Relaxed structures from a DFT study of an ordered monolayer of the phosphonic acid C12H27O3P (R-PO(OH)2 → RPO3H* + ½ H2, R = dodecyl) on bare Rh(111)

They can include metastable forms, forms that only their symmetry keeps from distorting, and reference structures, such as a clean host or a free molecule. Many lattices were held, and may come from another functional. Learned potentials proposed many of the starting structures, and made any amorphous part.

A slab (12 C, 26 H, 3 O, 1 P and 20 Rh atoms), relaxed in rev-vdW-DF2 with the first 10 atoms held:
62
Lattice="-5.3571 -4.6394 0 4.0178 -2.3197 0 0 0 42" pbc="T T F"
Rh -1.339 -5.413 1
Rh -2.679 -3.093 1
Rh 0 -3.093 1
Rh 2.679 -3.093 1
Rh 1.339 -0.773 1
Rh -4.018 -3.866 3.187
Rh -1.339 -3.866 3.187
Rh 1.339 -3.866 3.187
Rh 0 -1.547 3.187
Rh 2.679 -1.547 3.187
Rh 1.333 -2.321 5.339
Rh -1.338 -6.955 5.354
Rh -0.006 -4.653 5.393
Rh -2.676 -4.636 5.372
Rh -1.348 -2.324 5.355
Rh 0.018 -3.067 7.513
Rh 2.68 -3.089 7.502
Rh 1.326 -0.787 7.505
Rh -1.347 -5.427 7.574
Rh -2.669 -3.071 7.581
O -1.659 -5.503 9.656
O -2.53 -3.055 9.718
H 0.511 -4.284 10.307
P -1.681 -4.158 10.395
O -0.2 -3.605 10.588
H -4.433 -4.611 11.316
H 1.736 -1.507 11.605
C -3.743 -5.126 12.009
C -2.384 -4.411 12.031
H -2.472 -3.41 12.491
H -1.648 -4.976 12.633
H 2.964 -3.131 12.788
H -0.197 -2.317 13.13
C -4.352 -5.182 13.412
C -0.332 -1.279 13.488
H -4.481 -4.151 13.796
H 1.724 -1.027 14.104
H 1.042 -3.92 14.334
H -2.093 -3.083 14.731
C -0.911 -1.281 14.904
C -2.236 -2.03 15.04
H 2.971 -2.555 15.244
H -0.171 -1.727 15.598
H -0.855 -4.663 15.909
H -3.969 -3.817 16.278
C 1.211 -4.321 16.458
C -0.103 -5.088 16.603
H 1.063 -3.271 16.775
H -2.059 -2.424 17.158
H -2.731 -5.435 17.485
H 3.549 -2.265 17.824
C -0.663 -5.08 18.025
C -1.968 -5.863 18.167
H -0.822 -4.035 18.354
H 0.092 -5.503 18.715
H 0.758 -1.644 19.061
H 1.706 -3.101 19.437
C -2.519 -5.882 19.593
C 1.545 -2.048 19.722
H -2.689 -4.843 19.932
H -1.753 -6.301 20.271
H 1.157 -2.035 20.752

A slab (20 Rh atoms), relaxed in rev-vdW-DF2 with the first 10 atoms held:
20
Lattice="-5.3571 -4.6394 0 4.0178 -2.3197 0 0 0 42" pbc="T T F"
Rh -1.339 -5.413 1
Rh -2.679 -3.093 1
Rh 0 -3.093 1
Rh 2.679 -3.093 1
Rh 1.339 -0.773 1
Rh -4.018 -3.866 3.187
Rh -1.339 -3.866 3.187
Rh 1.339 -3.866 3.187
Rh 0 -1.547 3.187
Rh 2.679 -1.547 3.187
Rh -2.679 -4.642 5.355
Rh 0 -4.642 5.355
Rh -1.339 -2.322 5.355
Rh 1.34 -2.322 5.355
Rh 0 -0.003 5.355
Rh -1.341 -5.413 7.529
Rh -2.68 -3.094 7.529
Rh -0.002 -3.094 7.529
Rh 2.677 -3.093 7.53
Rh 1.337 -0.774 7.53
